Relaxed structures: P4/mmm MnIr(110) on P63mc CdBr2(0001) [4H polytype]

2 cells of MnIr(110) on 2 of CdBr2(0001), with [1-10] along [11-20]; the film is strained by +3.4% and −4.0% in the plane and +0.3% along its normal. The learned potential PET-MAD placed the film on the substrate, for up to three pairs of terminations. DFT then relaxed up to 6 Å on each side of the interface, with the rest of the substrate held and the rest of the film rigid, and the same atoms of each slab alone.

The interface (16 Br, 8 Cd, 12 Ir and 12 Mn atoms), relaxed in r2SCAN+rVV10:
48
Lattice="3.99 0 0 0 6.9108 0 0 0 48" pbc="T T F"
Br 0 2.3 6.86
Br 1.995 5.755 6.86
Cd 1.996 1.148 8.421
Cd 0.001 4.603 8.421
Br 1.995 3.451 9.982
Br 0 6.907 9.982
Br 1.995 1.152 13.124
Br 0 4.607 13.124
Cd 0 2.304 14.695
Cd 1.995 5.759 14.695
Br 0 0 16.265
Br 1.995 3.455 16.265
Br 0 2.304 19.43
Br 1.995 5.759 19.43
Cd 1.995 1.152 21.001
Cd 0 4.607 21.001
Br 0 0 22.571
Br 1.995 3.455 22.571
Br 2.054 1.13 25.65
Br 0.073 4.596 25.649
Cd 0.064 2.287 27.198
Cd 2.074 5.745 27.211
Br 0.064 0 28.819
Br 2.085 3.448 28.789
Mn 2.919 0.037 31.628
Mn 2.919 3.493 31.625
Ir 0.923 1.8 31.825
Ir 0.931 5.181 31.823
Mn 0.93 0.036 33.682
Ir 2.924 1.766 33.693
Mn 0.927 3.492 33.723
Ir 2.923 5.218 33.693
Mn 2.923 0.037 35.629
Mn 2.922 3.492 35.628
Ir 0.928 1.768 35.654
Ir 0.927 5.216 35.654
Mn 0.928 0.036 37.587
Ir 2.924 1.764 37.587
Mn 0.928 3.492 37.587
Ir 2.924 5.22 37.587
Mn 2.924 0.036 39.522
Ir 0.928 1.764 39.522
Mn 2.924 3.492 39.522
Ir 0.928 5.22 39.522
Mn 0.928 0.036 41.457
Ir 2.924 1.764 41.457
Mn 0.928 3.492 41.457
Ir 2.924 5.22 41.457

The slab of P63mc CdBr2(0001) [4H polytype] alone (16 Br and 8 Cd atoms), relaxed in r2SCAN+rVV10:
24
Lattice="3.99 0 0 0 6.9108 0 0 0 35.84" pbc="T T F"
Br 0 2.3 6.934
Br 1.995 5.755 6.934
Cd 1.996 1.148 8.495
Cd 0.001 4.603 8.495
Br 1.995 3.451 10.056
Br 0 6.907 10.056
Br 1.995 1.152 13.198
Br 0 4.607 13.198
Cd 0 2.304 14.769
Cd 1.995 5.759 14.769
Br 0 0 16.34
Br 1.995 3.455 16.34
Br 0 2.304 19.505
Br 1.995 5.759 19.505
Cd 1.995 1.152 21.076
Cd 0 4.607 21.076
Br 0 0 22.646
Br 1.995 3.455 22.646
Br 1.992 1.15 25.78
Br 3.987 4.606 25.78
Cd 3.987 2.304 27.34
Cd 1.992 5.759 27.34
Br 1.992 3.454 28.905
Br 3.987 6.909 28.905

The strained slab of P4/mmm MnIr(110) alone (12 Ir and 12 Mn atoms), relaxed in r2SCAN+rVV10:
24
Lattice="3.99 0 0 0 6.9108 0 0 0 23.04" pbc="T T F"
Mn 2.971 0.022 6.556
Mn 2.971 3.477 6.556
Ir 0.975 1.751 6.708
Ir 0.975 5.206 6.708
Mn 0.975 0.022 8.608
Ir 2.97 1.75 8.598
Mn 0.975 3.478 8.608
Ir 2.97 5.205 8.598
Mn 2.97 0.022 10.53
Mn 2.97 3.478 10.53
Ir 0.975 1.75 10.556
Ir 0.975 5.206 10.556
Mn 0.975 0.022 12.488
Ir 2.97 1.75 12.488
Mn 0.975 3.478 12.488
Ir 2.97 5.206 12.488
Mn 2.97 0.022 14.423
Ir 0.975 1.75 14.423
Mn 2.97 3.478 14.423
Ir 0.975 5.206 14.423
Mn 0.975 0.022 16.358
Ir 2.97 1.75 16.358
Mn 0.975 3.478 16.358
Ir 2.97 5.206 16.358
